Relaxed structures from a DFT study of an N vacancy near the interface of Si4O5N2 on Si(001)

They can include metastable forms and reference structures, such as a clean host or a free molecule. Learned potentials proposed many of the starting structures, and made any amorphous part.

A periodic cell (H6N21O54Si154, charge +1), relaxed in r2SCAN:
235
Lattice="11.5491 0 0 0 11.5491 0 -0.5436 -0.5228 28.8671" pbc="T T T"
O 11.087 7.241 0.249
O 0.408 11.326 0.274
O 3.311 11.314 0.3
Si 9.325 3.866 0.549
Si 10.311 11.418 0.501
Si 2.187 3.526 0.647
O 5.12 5.985 0.56
Si 4.611 7.508 0.596
Si 4.955 11.244 0.615
Si 5.169 3.263 0.816
Si 9.525 7.397 0.838
Si 2.325 7.551 1.141
Si 1.855 11.357 1.091
Si 9.6 1.801 1.787
O 5.549 8.053 1.797
Si 9.533 9.53 1.874
Si 5.46 5.216 2.021
Si 1.771 5.475 2.042
Si 5.492 1.444 2.125
Si 1.846 1.813 2.237
Si 9.36 5.54 2.187
Si 5.533 9.646 2.263
Si 1.789 9.442 2.374
Si 7.601 1.728 3.233
Si 11.357 1.854 3.409
Si 7.382 5.607 3.392
Si 11.368 5.565 3.425
Si 7.621 9.63 3.351
Si 3.657 5.563 3.502
Si 11.293 9.431 3.48
Si 3.708 1.709 3.626
Si 3.694 9.542 3.72
Si 7.497 3.65 4.713
Si 7.491 7.604 4.69
Si 7.59 -0.077 4.778
Si 11.345 7.497 4.81
Si 11.348 11.43 4.761
Si 3.689 3.675 4.907
Si 11.366 3.7 4.852
Si 3.693 7.506 4.879
Si 3.633 11.429 5.038
Si 9.395 7.525 6.131
Si 1.735 3.681 6.229
Si 5.643 3.672 6.199
Si 9.404 3.695 6.157
Si 1.725 7.529 6.185
Si 5.641 7.552 6.181
Si 1.655 11.418 6.237
Si 5.662 11.412 6.195
Si 9.467 11.433 6.178
Si 5.646 5.621 7.547
Si 9.412 5.623 7.537
Si 1.703 9.469 7.534
Si 5.617 9.479 7.546
Si 9.436 9.473 7.505
Si 1.713 1.77 7.596
Si 5.62 1.758 7.571
Si 9.445 1.784 7.56
Si 1.739 5.623 7.576
Si 3.674 1.747 8.906
Si 7.527 1.754 8.934
Si 3.694 5.63 8.912
Si 7.528 5.626 8.948
Si 11.347 5.627 8.924
Si 3.647 9.494 8.866
Si 7.533 9.486 8.91
Si 11.349 9.48 8.901
Si 11.356 1.773 8.95
Si -0.181 -0.165 10.31
Si 3.656 -0.169 10.28
Si 7.518 -0.162 10.319
Si -0.181 3.69 10.291
Si 3.68 3.671 10.254
Si 7.515 3.676 10.274
Si -0.179 7.583 10.272
Si 3.658 7.594 10.252
Si 7.526 7.579 10.282
Si 9.431 3.642 11.618
Si 1.766 3.656 11.633
Si 5.591 3.683 11.63
Si 9.458 7.604 11.632
Si 5.578 7.658 11.614
Si 1.759 -0.172 11.685
Si 5.56 -0.161 11.665
Si 9.451 -0.156 11.684
Si 1.744 7.559 11.654
Si 9.476 5.612 12.847
Si 5.53 5.693 12.855
Si 5.558 1.758 13.023
Si 1.751 5.586 12.964
Si 1.743 1.755 13.059
Si 9.439 1.759 13.059
Si 1.8 9.461 13.082
Si 5.611 9.521 13.117
Si 9.444 9.493 13.079
Si 7.511 5.774 14.05
Si -0.216 5.44 14.256
Si 3.686 5.673 14.319
Si -0.186 1.71 14.444
Si 7.477 1.724 14.389
Si 3.667 1.813 14.444
Si -0.155 9.421 14.405
Si 3.708 9.46 14.536
Si 7.553 9.62 14.524
Si 7.327 3.859 15.297
Si -0.126 7.366 15.539
Si 7.529 7.544 15.606
Si -0.185 -0.234 15.816
Si 3.73 -0.099 15.828
Si -0.266 3.613 15.842
Si 3.604 3.808 15.76
Si 3.727 7.475 15.886
Si 7.618 -0.017 16.067
Si 9.067 3.856 16.761
Si 5.619 4.443 16.809
Si 9.49 7.079 16.792
Si 1.742 0.172 17.042
Si 5.774 6.797 16.961
Si 1.678 6.882 16.951
H 1.727 1.672 17.062
Si 1.696 4.375 17.082
Si 5.576 -0.043 17.322
N 9.297 5.422 17.433
Si 9.681 -0.039 17.485
O 8.302 2.756 17.791
O 5.349 10.108 18.221
O 1.359 7.831 18.265
N 5.653 1.34 18.446
O 6.038 3.952 18.357
N 9.777 7.628 18.434
O 10.242 1.12 18.542
O 6.271 6.964 18.525
O 9.485 10.233 18.472
Si 6.901 2.6 18.62
O 1.963 3.725 18.577
Si 9.701 6.003 18.969
Si 1.838 -0.053 19.382
Si 9.388 8.936 19.432
O 11.119 5.44 19.517
N 3.554 -0.102 19.635
O 3.402 8.667 19.59
Si 4.417 9.938 19.566
Si 1.794 8.372 19.719
Si 4.539 1.32 19.805
Si 7.132 7.06 19.896
Si 10.863 1.329 20.045
N 1.042 1.491 19.972
N 7.795 8.664 20.012
O 7.402 2.33 20.128
Si 1.917 3.044 20.052
N 8.479 5.919 20.144
N 1.178 9.993 20.09
N 3.484 2.53 20.584
O 1.339 7.107 20.726
O 7.556 -0.298 20.803
O 10.358 9.032 20.788
O 5.407 9.704 20.823
O 10.592 0.006 20.928
O 10.143 2.515 20.9
Si 0.438 5.701 20.869
O 1.321 4.293 21.016
H 6.153 6.842 20.962
Si 7.013 9.748 21.061
Si 7.05 1.187 21.246
Si -0.119 10.205 21.203
N 5.369 1.159 21.361
Si 9.011 5.636 21.745
H 2.895 0.538 22.105
Si 3.881 1.621 22.081
N 10.733 5.864 22.094
Si 9.259 2.67 22.273
O 8.629 4.156 22.274
O 8.01 1.642 22.469
O 8.134 6.684 22.603
O 7.323 9.275 22.595
O 0.503 10.396 22.709
Si 7.261 7.826 23.313
O 5.68 7.407 23.386
O 10.204 2.455 23.564
O 3.955 2.054 23.658
H 1.21 4.688 23.676
Si 10.939 6.159 23.784
O 10.843 7.746 24.153
Si 1.011 10.92 24.18
N 0.872 5.428 24.278
O 3.258 8.061 24.346
O 2.538 -0.083 24.369
H 7.18 4.431 24.374
O 0.104 0.606 24.691
O 9.695 5.588 24.683
Si 4.754 7.508 24.702
Si 3.599 1.031 24.908
N 7.884 7.82 24.905
Si 10.523 1.724 24.961
N 7.166 4.981 25.223
N 0.898 9.507 25.154
O 4.932 0.266 25.42
O 4.643 6.044 25.428
Si 10.928 8.784 25.392
Si 8.382 6.182 25.457
Si 2.223 8.52 25.517
O 9.82 9.946 25.473
O 9.252 0.973 25.633
N 5.418 8.642 25.815
Si 1.433 5.507 25.881
O 11.016 2.89 25.971
Si 7.101 8.883 26.011
N 7.299 10.597 26.02
O 3.048 1.924 26.143
Si 5.777 5.14 26.202
O 1.763 7.085 26.189
O 2.563 4.454 26.312
Si 8.923 11.065 26.256
Si 5.946 -0.072 26.654
O 2.979 9.365 26.653
N 5.127 3.662 26.799
O 10.852 7.974 26.826
Si 3.441 3.265 26.992
N 0.163 5.295 27.048
Si 4.483 9.104 27.157
O 6.498 1.294 27.322
Si -0.398 3.687 27.363
O 6.364 5.992 27.479
O 7.568 8.371 27.492
Si 7.813 6.744 27.677
O 9.227 -0.494 27.847
Si -0.159 6.787 27.772
Si 6.083 2.742 27.946
N 5.122 10.528 27.88
O 4.366 7.851 28.162
O 0.626 2.823 28.258
O 9.832 3.798 28.254
O 7.431 3.426 28.501
H 1.202 7.297 28.475
N 3.166 2.979 28.701

A periodic cell (H6N21O54Si154, charge +1), relaxed in r2SCAN:
235
Lattice="11.5491 0 0 0 11.5491 0 -0.5436 -0.5228 28.8671" pbc="T T T"
O 3.301 11.302 0.33
O 0.42 11.353 0.285
Si 9.288 3.886 0.534
Si 4.504 7.638 0.514
Si 10.326 11.438 0.469
Si 4.94 11.322 0.6
Si 2.126 3.625 0.689
O 4.965 6.107 0.687
Si 5.088 3.299 0.834
Si 9.372 7.491 1.003
O 6.123 8.237 0.999
Si 2.212 7.644 1.083
Si 1.847 11.381 1.128
Si 9.592 1.815 1.768
Si 9.633 9.599 1.97
Si 5.469 1.486 2.136
Si 5.391 5.238 2.065
Si 1.798 5.557 2.082
Si 5.725 9.637 2.066
Si 1.837 1.853 2.237
Si 9.395 5.54 2.208
Si 1.833 9.474 2.418
Si 7.599 1.721 3.224
Si 11.353 1.852 3.409
Si 7.383 5.587 3.385
Si 11.394 5.576 3.45
Si 7.678 9.611 3.38
Si 3.691 1.671 3.638
Si 3.628 5.512 3.576
Si 3.836 9.398 3.588
Si 11.37 9.462 3.561
Si 7.49 3.635 4.719
Si 7.506 7.573 4.705
Si 7.591 -0.078 4.785
Si 11.362 7.497 4.839
Si 11.378 11.454 4.8
Si 3.696 3.619 4.947
Si 11.373 3.695 4.857
Si 3.715 7.463 4.901
Si 3.725 11.314 4.954
Si 9.411 7.519 6.15
Si 5.652 3.647 6.222
Si 1.738 3.651 6.245
Si 9.409 3.689 6.157
Si 1.744 7.519 6.203
Si 5.659 7.534 6.2
Si 1.736 11.37 6.197
Si 5.682 11.399 6.207
Si 9.48 11.427 6.184
Si 9.42 5.61 7.546
Si 1.717 9.456 7.543
Si 9.441 9.469 7.514
Si 1.755 1.724 7.58
Si 5.636 1.738 7.59
Si 9.452 1.776 7.563
Si 1.755 5.602 7.582
Si 5.658 5.601 7.562
Si 5.632 9.466 7.557
Si -0.167 1.739 8.931
Si 3.689 1.733 8.919
Si 7.542 1.738 8.946
Si 3.704 5.615 8.922
Si 11.361 5.612 8.926
Si 3.658 9.482 8.875
Si 7.544 9.476 8.922
Si 11.359 9.47 8.905
Si 7.54 5.612 8.96
Si -0.175 -0.179 10.315
Si 3.663 -0.182 10.29
Si 7.527 -0.174 10.33
Si -0.162 3.662 10.278
Si 3.689 3.658 10.264
Si 7.525 3.661 10.281
Si -0.172 7.569 10.274
Si 3.665 7.582 10.258
Si 7.535 7.567 10.289
Si 1.773 3.642 11.639
Si 9.448 3.622 11.612
Si 5.6 3.671 11.634
Si 5.585 7.649 11.617
Si 9.467 7.593 11.635
Si 1.764 -0.182 11.693
Si 5.566 -0.17 11.67
Si 9.458 -0.168 11.692
Si 1.75 7.548 11.658
Si 9.482 5.596 12.841
Si 5.536 5.682 12.852
Si 5.562 1.748 13.026
Si 1.753 5.575 12.967
Si 1.745 1.743 13.072
Si 9.442 1.749 13.065
Si 1.801 9.45 13.086
Si 5.614 9.514 13.118
Si 9.448 9.482 13.084
Si 7.515 5.763 14.046
Si -0.218 5.432 14.256
Si 3.693 5.662 14.314
Si 7.477 1.718 14.392
Si -0.155 9.411 14.411
Si -0.189 1.701 14.454
Si 3.676 1.801 14.45
Si 3.711 9.451 14.535
Si 7.552 9.617 14.523
Si 7.321 3.853 15.298
Si -0.138 7.356 15.542
Si 7.519 7.539 15.595
Si -0.191 -0.246 15.825
Si 3.736 -0.113 15.833
Si -0.274 3.611 15.845
Si 3.61 3.8 15.758
Si 3.729 7.464 15.878
Si 7.612 -0.022 16.069
Si 9.056 3.861 16.764
Si 5.619 4.442 16.819
Si 9.469 7.085 16.792
Si 1.679 6.875 16.934
Si 1.745 0.18 17.032
H 1.73 1.679 17.026
Si 5.772 6.797 16.966
Si 1.694 4.371 17.067
Si 5.574 -0.056 17.341
N 9.256 5.431 17.433
Si 9.666 -0.041 17.489
O 8.294 2.756 17.789
O 1.371 7.838 18.236
O 5.358 10.109 18.26
N 5.641 1.341 18.444
O 6.038 3.949 18.365
N 9.728 7.642 18.434
O 10.234 1.129 18.526
O 6.263 6.991 18.526
O 9.429 10.246 18.485
Si 6.897 2.591 18.622
O 1.964 3.716 18.554
Si 9.658 6.014 18.97
Si 1.834 -0.044 19.366
Si 9.349 8.946 19.447
O 11.095 5.447 19.465
N 3.547 -0.101 19.645
O 3.398 8.67 19.605
Si 4.416 9.94 19.601
Si 1.786 8.378 19.696
Si 4.528 1.326 19.805
Si 7.1 7.072 19.917
Si 10.848 1.341 20.035
N 1.028 1.497 19.959
Si 1.905 3.048 20.034
N 1.158 9.998 20.037
O 7.41 2.296 20.12
N 7.771 8.668 20.07
N 8.446 5.937 20.155
N 3.47 2.54 20.57
O 1.319 7.11 20.691
Si 0.412 5.704 20.817
O 10.35 9.038 20.776
O 7.54 -0.313 20.878
O 10.565 0.008 20.894
O 10.13 2.521 20.901
O 5.389 9.703 20.875
O 1.306 4.308 20.975
H 6.109 6.837 20.969
Si 6.996 9.735 21.144
Si -0.127 10.218 21.16
Si 7.037 1.185 21.264
N 5.355 1.18 21.361
Si 8.977 5.661 21.757
N 10.717 5.867 22.034
H 2.889 0.56 22.112
Si 3.867 1.65 22.077
O 8.585 4.173 22.244
Si 9.231 2.698 22.265
O 7.988 1.666 22.481
O 8.113 6.72 22.633
O 0.548 10.446 22.63
O 7.307 9.27 22.687
Si 7.257 7.822 23.422
O 5.674 7.404 23.451
O 3.934 2.114 23.643
O 10.154 2.509 23.572
H 1.466 5.15 23.666
Si 10.909 6.212 23.705
O 10.684 7.817 23.962
Si 0.987 10.95 24.126
N 0.826 5.571 24.328
O 2.48 0.015 24.383
O 3.209 8.034 24.363
O 9.625 5.588 24.511
O 0.012 0.584 24.612
Si 4.711 7.531 24.736
Si 3.554 1.123 24.91
Si 10.479 1.723 24.936
H 7.359 4.29 24.913
N 0.821 9.507 25.034
N 7.83 7.795 25.075
Si 10.824 8.829 25.223
O 9.744 10.022 25.324
O 4.891 0.353 25.428
O 4.684 6.087 25.506
Si 2.133 8.549 25.498
O 9.186 1.014 25.628
N 7.265 5.031 25.597
Si 8.519 6.208 25.566
N 5.34 8.705 25.827
O 11.059 2.805 25.977
Si 1.278 5.65 25.988
O 3.025 2.064 26.123
Si 7.006 8.894 26.131
N 7.254 10.61 26.067
Si 8.89 -0.466 26.214
O 1.742 7.18 26.28
Si 5.773 5.256 26.391
O 2.417 4.586 26.461
O 2.882 9.582 26.492
O 10.739 7.983 26.602
Si 5.908 -0.011 26.65
N 5.069 3.774 26.892
Si 3.359 3.388 27.027
N -0.118 5.334 26.951
Si 4.321 9.227 27.083
Si 10.204 6.548 27.167
O 6.456 1.358 27.331
Si -0.479 3.694 27.315
O 6.221 6.168 27.695
O 7.284 8.51 27.72
O 9.263 11 27.8
N 5.04 10.591 27.854
Si 6.008 2.784 27.993
O 4.019 7.908 27.991
O 9.676 3.688 28.11
O 0.541 2.963 28.323
O 7.303 3.486 28.645
H 1.138 7.264 28.578
N 3.095 3.033 28.728
Si 6.862 7.269 28.681
O 10.013 6.754 28.756

A periodic cell (H6N21O54Si154, charge +1), relaxed in r2SCAN:
235
Lattice="11.5491 0 0 0 11.5491 0 -0.5436 -0.5228 28.8671" pbc="T T T"
O 10.914 7.256 0.138
O 0.417 11.339 0.285
O 3.325 11.312 0.297
Si 10.325 11.416 0.504
Si 2.238 3.563 0.639
Si 9.321 3.827 0.58
O 5.243 6.02 0.573
Si 4.63 7.515 0.64
Si 4.965 11.241 0.618
Si 5.218 3.289 0.802
Si 9.487 7.419 1.012
Si 2.324 7.577 0.999
Si 1.871 11.346 1.104
Si 9.594 1.779 1.817
O 5.586 8.068 1.835
Si 9.56 9.57 1.949
Si 5.512 5.226 2.032
Si 1.822 5.52 2.012
Si 5.504 1.457 2.111
Si 1.876 1.824 2.214
Si 9.388 5.492 2.241
Si 5.548 9.659 2.288
Si 1.843 9.414 2.36
Si 7.6 1.72 3.254
Si 11.391 1.857 3.405
Si 7.405 5.598 3.435
Si 11.43 5.557 3.423
Si 7.629 9.646 3.391
Si 3.679 5.555 3.494
Si 11.361 9.437 3.498
Si 3.724 1.717 3.623
Si 3.704 9.556 3.736
Si 7.515 3.638 4.741
Si 7.514 7.607 4.713
Si 7.601 -0.067 4.814
Si 11.373 7.492 4.813
Si 11.383 11.438 4.769
Si 3.72 3.68 4.907
Si 11.399 3.698 4.856
Si 3.716 7.504 4.871
Si 3.66 11.441 5.046
Si 9.424 7.527 6.14
Si 9.497 -0.111 6.186
Si 1.766 3.679 6.233
Si 5.658 3.665 6.218
Si 9.434 3.693 6.164
Si 1.753 7.526 6.187
Si 5.653 7.55 6.189
Si 1.684 11.427 6.247
Si 5.674 11.42 6.22
Si 9.432 5.622 7.543
Si 1.723 9.469 7.535
Si 9.458 9.475 7.51
Si 1.736 1.774 7.609
Si 5.638 1.759 7.596
Si 9.47 1.785 7.572
Si 1.759 5.621 7.58
Si 5.662 5.62 7.556
Si 5.631 9.477 7.555
Si 3.69 1.747 8.923
Si 7.55 1.754 8.946
Si 3.71 5.628 8.92
Si 11.367 5.625 8.929
Si 3.661 9.491 8.874
Si 7.551 9.485 8.913
Si 11.37 9.481 8.905
Si 11.378 1.774 8.961
Si 7.546 5.625 8.954
Si -0.165 -0.166 10.315
Si 3.669 -0.173 10.289
Si 7.534 -0.165 10.325
Si -0.166 3.69 10.299
Si 3.694 3.672 10.265
Si 7.531 3.677 10.282
Si -0.165 7.582 10.275
Si 3.67 7.592 10.259
Si 7.541 7.578 10.286
Si 9.445 3.641 11.626
Si 1.779 3.655 11.641
Si 5.606 3.681 11.638
Si 9.472 7.603 11.635
Si 5.591 7.655 11.618
Si 1.771 -0.175 11.692
Si 5.574 -0.165 11.67
Si 9.465 -0.16 11.689
Si 1.756 7.556 11.659
Si 9.487 5.612 12.853
Si 5.541 5.691 12.861
Si 5.568 1.753 13.027
Si 1.758 5.583 12.969
Si 1.753 1.752 13.065
Si 9.448 1.756 13.064
Si 1.808 9.458 13.086
Si 5.621 9.518 13.121
Si 9.455 9.49 13.084
Si 7.521 5.77 14.055
Si -0.208 5.438 14.263
Si 3.691 5.667 14.321
Si -0.177 1.708 14.446
Si 7.484 1.717 14.394
Si 3.676 1.808 14.449
Si -0.147 9.417 14.411
Si 3.714 9.456 14.536
Si 7.562 9.615 14.528
Si 7.33 3.853 15.298
Si -0.119 7.363 15.547
Si 7.533 7.54 15.611
Si -0.181 -0.234 15.817
Si 3.734 -0.106 15.831
Si -0.263 3.608 15.847
Si 3.605 3.801 15.764
Si 3.724 7.471 15.882
Si 7.619 -0.025 16.073
Si 9.066 3.846 16.764
Si 5.619 4.44 16.805
Si 9.494 7.069 16.793
Si 5.765 6.793 16.95
Si 1.746 0.173 17.043
Si 1.684 6.87 16.956
H 1.736 1.672 17.069
Si 1.696 4.368 17.087
Si 5.575 -0.055 17.331
N 9.294 5.413 17.437
Si 9.682 -0.044 17.482
O 8.298 2.751 17.799
O 5.341 10.101 18.239
O 1.372 7.801 18.283
O 6.033 3.951 18.356
N 9.78 7.615 18.439
O 10.234 1.113 18.547
N 5.647 1.335 18.451
O 6.236 6.967 18.524
O 9.499 10.223 18.466
Si 6.893 2.599 18.621
O 1.951 3.73 18.591
Si 9.686 5.993 18.972
Si 1.831 -0.061 19.379
Si 9.392 8.929 19.426
O 11.089 5.423 19.546
N 3.546 -0.111 19.648
O 3.396 8.656 19.629
Si 4.41 9.929 19.585
Si 1.785 8.356 19.736
Si 4.528 1.314 19.805
Si 7.109 7.069 19.88
Si 10.857 1.321 20.047
N 1.033 1.484 19.977
N 7.792 8.663 19.993
O 7.389 2.342 20.136
Si 1.905 3.04 20.061
N 8.442 5.913 20.134
N 1.165 9.982 20.077
N 3.476 2.527 20.586
O 7.553 -0.292 20.773
O 1.304 7.099 20.75
O 10.348 9.027 20.791
O 5.414 9.699 20.838
O 10.585 0 20.935
O 10.132 2.507 20.904
Si 0.41 5.688 20.896
O 1.296 4.282 21.035
H 6.149 6.864 20.966
Si 7.022 9.754 21.042
Si 7.037 1.184 21.236
Si -0.123 10.198 21.196
N 5.36 1.15 21.359
Si 8.97 5.606 21.719
H 2.884 0.545 22.114
Si 3.877 1.621 22.082
N 10.668 5.84 22.104
Si 9.242 2.649 22.27
O 8.593 4.135 22.284
O 7.998 1.619 22.468
O 8.107 6.634 22.642
O 7.387 9.285 22.572
O 0.525 10.386 22.69
O 5.676 7.485 23.336
Si 7.26 7.85 23.294
O 10.176 2.462 23.574
O 3.973 2.058 23.655
H 0.947 4.599 23.748
Si 10.767 6.154 23.813
O 10.781 7.765 24.1
Si 1.029 10.909 24.163
H 7.321 4.314 24.328
N 0.674 5.379 24.335
O 3.277 8.056 24.337
O 2.537 -0.06 24.38
O 0.079 0.572 24.652
Si 4.77 7.507 24.671
Si 3.614 1.044 24.912
Si 10.499 1.679 24.947
N 7.886 7.773 24.895
N 7.338 4.931 25.132
Si 8.586 6.136 25.092
N 0.917 9.488 25.119
O 4.761 5.994 25.302
Si 10.937 8.796 25.347
O 4.938 0.256 25.414
O 9.824 9.949 25.449
Si 2.227 8.482 25.517
O 9.217 0.946 25.609
N 5.431 8.603 25.822
Si 1.342 5.511 25.916
O 10.993 2.813 25.983
Si 7.107 8.845 26.008
N 7.299 10.558 26.018
O 3.084 1.961 26.135
Si 5.89 5.105 26.083
O 1.78 7.046 26.128
O 2.512 4.475 26.326
Si 8.918 11.042 26.254
Si 5.948 -0.09 26.65
N 5.181 3.679 26.741
O 10.886 7.947 26.732
O 2.988 9.31 26.664
O 8.985 6.224 26.84
Si 3.465 3.316 26.974
N 0.025 5.248 27.01
Si 4.494 9.075 27.171
O 6.513 1.283 27.3
O 6.455 5.99 27.339
Si -0.384 3.607 27.37
Si 10.578 6.539 27.434
O 7.589 8.366 27.5
O 9.235 11.031 27.843
Si 6.113 2.744 27.915
Si 7.689 6.808 27.927
N 5.127 10.516 27.873
O 0.729 2.817 28.206
O 4.47 7.838 28.194
O 9.896 3.681 28.329
O 7.472 3.43 28.46
H 1.25 7.284 28.506
N 3.225 3.035 28.689

A periodic cell (H6N21O54Si154, net moment 1 μB), relaxed in r2SCAN:
235
Lattice="11.5491 0 0 0 11.5491 0 -0.5436 -0.5228 28.8671" pbc="T T T"
O 11.104 7.358 0.286
O 0.412 11.347 0.297
O 3.316 11.332 0.327
Si 10.317 11.415 0.506
Si 9.293 3.838 0.565
O 5.179 6.001 0.586
Si 4.955 11.239 0.642
Si 2.154 3.57 0.69
Si 4.628 7.519 0.657
Si 5.125 3.258 0.834
Si 9.516 7.439 0.899
Si 2.325 7.589 1.007
Si 1.858 11.352 1.124
Si 9.592 1.789 1.807
O 5.588 8.052 1.858
Si 9.547 9.556 1.919
Si 5.476 5.21 2.033
Si 1.808 5.545 2.036
Si 5.484 1.444 2.147
Si 9.395 5.538 2.187
Si 1.845 1.821 2.252
Si 5.543 9.646 2.296
Si 1.828 9.415 2.368
Si 7.597 1.728 3.25
Si 11.362 1.854 3.424
Si 7.409 5.596 3.391
Si 11.404 5.571 3.417
Si 7.632 9.649 3.376
Si 3.664 5.558 3.51
Si 11.334 9.445 3.484
Si 3.703 1.712 3.647
Si 3.69 9.557 3.739
Si 7.512 3.653 4.725
Si 7.504 7.603 4.686
Si 7.593 -0.067 4.803
Si 11.355 7.503 4.804
Si 11.364 11.432 4.774
Si 3.706 3.683 4.918
Si 11.384 3.711 4.852
Si 3.703 7.508 4.876
Si 3.644 11.433 5.059
Si 9.407 7.53 6.128
Si 9.481 -0.11 6.186
Si 1.749 3.683 6.234
Si 5.656 3.672 6.209
Si 9.422 3.7 6.16
Si 1.735 7.532 6.182
Si 5.65 7.553 6.177
Si 5.669 11.422 6.214
Si 1.665 11.427 6.252
Si 5.654 5.626 7.547
Si 9.42 5.63 7.536
Si 1.708 9.469 7.535
Si 5.625 9.478 7.546
Si 9.442 9.475 7.505
Si 1.724 1.778 7.606
Si 5.633 1.765 7.586
Si 9.459 1.79 7.565
Si 1.745 5.628 7.575
Si 3.683 1.752 8.913
Si 7.54 1.758 8.94
Si 3.701 5.634 8.91
Si 7.535 5.63 8.947
Si 11.354 5.632 8.922
Si 3.652 9.494 8.864
Si 7.54 9.488 8.91
Si 11.355 9.482 8.9
Si 11.366 1.778 8.955
Si -0.176 -0.163 10.307
Si 3.661 -0.169 10.277
Si 7.524 -0.16 10.318
Si -0.177 3.696 10.289
Si 3.686 3.677 10.254
Si 7.521 3.682 10.273
Si -0.176 7.586 10.271
Si 3.662 7.596 10.251
Si 7.531 7.582 10.281
Si 9.436 3.645 11.615
Si 1.77 3.661 11.628
Si 5.596 3.686 11.627
Si 9.462 7.606 11.63
Si 5.582 7.66 11.61
Si 1.763 -0.171 11.68
Si 5.564 -0.16 11.661
Si 9.456 -0.155 11.681
Si 1.747 7.561 11.651
Si 9.479 5.614 12.842
Si 5.534 5.696 12.85
Si 5.559 1.759 13.016
Si 1.752 5.588 12.958
Si 1.742 1.758 13.05
Si 9.44 1.762 13.053
Si 1.8 9.464 13.077
Si 5.612 9.524 13.112
Si 9.446 9.495 13.075
Si 7.514 5.775 14.043
Si -0.216 5.438 14.249
Si 3.686 5.676 14.31
Si -0.186 1.712 14.436
Si 7.477 1.724 14.381
Si 3.665 1.817 14.431
Si -0.155 9.422 14.4
Si 3.707 9.463 14.528
Si 7.553 9.624 14.517
Si 7.324 3.858 15.285
Si -0.128 7.364 15.527
Si 7.528 7.548 15.595
Si 3.599 3.808 15.748
Si -0.192 -0.23 15.808
Si 3.722 -0.093 15.813
Si -0.269 3.611 15.837
Si 3.722 7.477 15.876
Si 7.615 -0.014 16.061
Si 9.06 3.853 16.751
Si 5.613 4.444 16.793
Si 9.487 7.078 16.778
Si 5.769 6.797 16.94
Si 1.674 6.877 16.936
Si 1.735 0.174 17.031
H 1.722 1.673 17.055
Si 1.694 4.37 17.076
Si 5.567 -0.035 17.305
N 9.287 5.421 17.414
Si 9.677 -0.039 17.481
O 8.293 2.757 17.786
O 1.345 7.831 18.243
O 5.332 10.108 18.187
O 6.028 3.955 18.342
N 5.641 1.341 18.439
N 9.779 7.623 18.419
O 6.261 6.965 18.503
O 9.491 10.224 18.456
O 10.228 1.111 18.551
Si 6.888 2.603 18.611
O 1.969 3.713 18.567
Si 9.692 5.997 18.951
Si 1.825 -0.058 19.368
Si 9.389 8.93 19.418
O 11.112 5.426 19.488
Si 4.4 9.936 19.53
N 3.542 -0.105 19.614
O 3.39 8.662 19.557
Si 1.782 8.366 19.698
Si 4.527 1.315 19.8
Si 7.124 7.061 19.873
N 1.031 1.484 19.963
Si 1.909 3.036 20.045
N 7.789 8.665 19.981
Si 10.855 1.317 20.053
O 7.382 2.341 20.122
N 8.465 5.915 20.119
N 1.168 9.986 20.069
N 3.471 2.518 20.584
O 1.329 7.097 20.698
O 7.546 -0.29 20.762
Si 0.422 5.693 20.846
O 10.354 9.023 20.774
O 5.395 9.706 20.78
O 10.599 -0.007 20.942
O 10.133 2.502 20.903
H 6.132 6.852 20.93
O 1.307 4.287 20.996
Si 6.999 9.756 21.018
Si 7.038 1.187 21.231
Si -0.115 10.186 21.203
N 5.358 1.147 21.353
Si 8.987 5.638 21.727
H 2.891 0.513 22.1
Si 3.871 1.602 22.084
N 10.715 5.862 22.058
O 8.605 4.153 22.245
Si 9.242 2.671 22.272
O 7.996 1.635 22.456
O 8.066 6.684 22.547
O 7.279 9.283 22.55
O 0.534 10.345 22.696
Si 7.198 7.836 23.267
O 5.618 7.424 23.382
O 10.172 2.467 23.57
O 3.945 2.038 23.656
Si 10.924 6.187 23.746
H 1.152 4.676 23.775
O 10.816 7.786 24.047
Si 1.006 10.883 24.182
H 7.063 4.41 24.291
N 0.821 5.461 24.322
O 2.516 -0.077 24.391
O 3.235 8.082 24.393
O 0.057 0.562 24.613
O 9.634 5.614 24.576
Si 4.725 7.52 24.731
N 7.847 7.836 24.834
Si 3.576 1.041 24.93
Si 10.504 1.686 24.942
N 7.1 4.962 25.138
N 0.874 9.493 25.178
Si 8.302 6.181 25.331
Si 10.885 8.768 25.342
O 4.904 0.273 25.449
O 9.794 9.953 25.427
O 4.633 6.063 25.475
O 9.224 0.96 25.618
Si 2.192 8.502 25.584
N 5.418 8.639 25.841
O -0.485 2.792 25.971
Si 1.305 5.55 25.973
Si 7.105 8.87 26
N 7.283 10.59 26.037
O 3.019 1.968 26.134
Si 5.774 5.138 26.21
O 1.736 7.084 26.227
Si 8.912 11.052 26.254
O 2.438 4.478 26.408
Si 5.932 -0.073 26.675
O 10.75 7.888 26.697
O 2.978 9.34 26.708
N 5.083 3.685 26.823
Si 3.383 3.304 27.02
N -0.039 5.259 27.03
Si 4.49 9.087 27.199
O 6.48 1.309 27.321
Si -0.445 3.619 27.353
O 7.679 8.324 27.426
O 6.48 5.929 27.467
Si 10.477 6.53 27.549
Si 7.934 6.697 27.644
O 9.245 11.041 27.84
N 5.123 10.529 27.905
Si 6.03 2.741 27.97
O 9.731 3.648 28.172
O 4.462 7.848 28.216
O 0.583 2.84 28.311
H 1.308 7.299 28.5
O 7.35 3.418 28.597
N 3.127 2.99 28.725
